Relaxed surfaces of Zr2CN (P4/mmm)

Miller indices refer to the conventional cell with roughly a = 3.3 Å, c = 4.6 Å. A slab's termination, or an adsorbate's site, needn't be the most stable one. Unless it was free, the lattice is the bulk crystal's, which may come from another functional.

A (110) slab (7 C, 7 N and 14 Zr atoms), relaxed in r2SCAN:
28
Lattice="4.6421 0 0 0 4.6512 0 0 0 28.9536" pbc="T T F"
C 0 2.326 7.464
Zr 0 0 7.585
N 2.321 0 7.566
Zr 2.321 2.326 7.632
C 0 0 9.775
N 2.321 2.326 9.795
Zr 2.321 0 9.866
Zr 0 2.326 9.856
Zr 2.321 2.326 12.132
Zr 0 0 12.158
N 2.321 0 12.184
C 0 2.326 12.158
C 0 0 14.477
Zr 2.321 0 14.477
Zr 0 2.326 14.477
N 2.321 2.326 14.477
Zr 0 0 16.796
N 2.321 0 16.77
C 0 2.326 16.796
Zr 2.321 2.326 16.822
Zr 2.321 0 19.088
Zr 0 2.326 19.097
C 0 0 19.179
N 2.321 2.326 19.158
Zr 2.321 2.326 21.321
Zr 0 0 21.369
N 2.321 0 21.387
C 0 2.326 21.489

A (001) slab (3 C, 3 N and 6 Zr atoms), relaxed in r2SCAN with the first 4 atoms held:
12
Lattice="3.2889 0 0 0 3.2889 0 0 0 26.6053" pbc="T T F"
Zr 0 0 12.142
C 1.644 1.644 12.142
N 0 0 14.463
Zr 1.644 1.644 14.463
C 1.644 1.644 7.524
Zr 0 0 7.589
N 0 0 9.779
Zr 1.644 1.644 9.832
Zr 0 0 16.748
C 1.644 1.644 16.823
Zr 1.644 1.644 18.987
N 0 0 19.102
